Relaxed point defects in AgLiNa2Te4Ba4F4 (P222)

Each is one defect in a periodic cell, named by the atoms that it adds and removes. Nearby atoms may have rearranged, and its site needn't be the most stable one. Unless it was free, the lattice is the bulk crystal's, which may come from another functional.

K in place of one Ba atom (Ag4Ba15F16KLi4Na8Te16, charge -1), relaxed in r2SCAN+rVV10:
64
Lattice="-12.9197 0 0 0 12.9868 0 -6.4598 6.4934 -9.8144" pbc="T T T"
Ag -12.898 6.503 -9.803
Li -9.701 6.497 -9.813
Ag -6.464 6.492 -9.811
Na -16.143 9.743 -9.809
Na -6.46 9.744 -9.81
Na -16.153 16.23 -9.813
Li -16.142 19.477 -9.812
Te -17.733 8.028 -7.988
Te -14.55 11.454 -7.979
Te -8.098 11.463 -7.993
Te -17.737 14.525 -7.955
Te -11.287 14.518 -7.986
Te -14.539 17.935 -8
Te -8.113 17.936 -8.001
Te -11.276 8.045 -7.948
Ba -11.305 4.869 -6.295
Ba -11.305 11.371 -6.286
Ba -14.517 14.607 -6.287
Ba -8.072 14.608 -6.291
Ba -4.847 4.905 -6.245
Ba -14.551 8.109 -6.239
Ba -8.036 8.108 -6.241
Ba -4.847 11.344 -6.244
F -16.066 6.414 -4.959
F -6.529 6.42 -4.958
F -16.072 9.818 -4.958
F -6.524 9.814 -4.958
F -12.913 3.247 -4.907
F -9.686 3.247 -4.903
F -12.9 6.479 -4.907
F -9.699 6.48 -4.905
F -12.902 9.751 -4.904
F -9.695 9.75 -4.9
F -16.135 13.003 -4.901
F -12.913 12.988 -4.903
F -9.684 12.987 -4.902
F -6.465 13.003 -4.901
F -16.135 16.225 -4.907
F -6.465 16.224 -4.91
K -4.848 8.106 -3.603
Ba -14.533 4.884 -3.515
Ba -8.05 4.887 -3.513
Ba -11.308 8.11 -3.527
Ba -14.532 11.359 -3.517
Ba -8.05 11.355 -3.514
Ba -11.308 14.608 -3.528
Ba -4.846 14.617 -3.527
Te -4.823 4.966 -1.86
Te -1.618 8.033 -1.864
Te -8.102 1.537 -1.832
Te -1.626 1.54 -1.841
Te -11.282 4.95 -1.836
Te -8.118 8.024 -1.842
Te -11.278 11.46 -1.843
Te -4.818 11.493 -1.843
Na -6.443 9.723 -0.056
Na -3.242 9.724 -0.055
Na -6.449 3.248 0.001
Na -3.234 3.249 -0.003
Ag -12.913 6.518 -0.005
Li -9.692 6.504 -0.003
Ag -6.468 6.479 -0.023
Li -3.24 6.499 -0.05
Na -12.914 9.737 -0.002
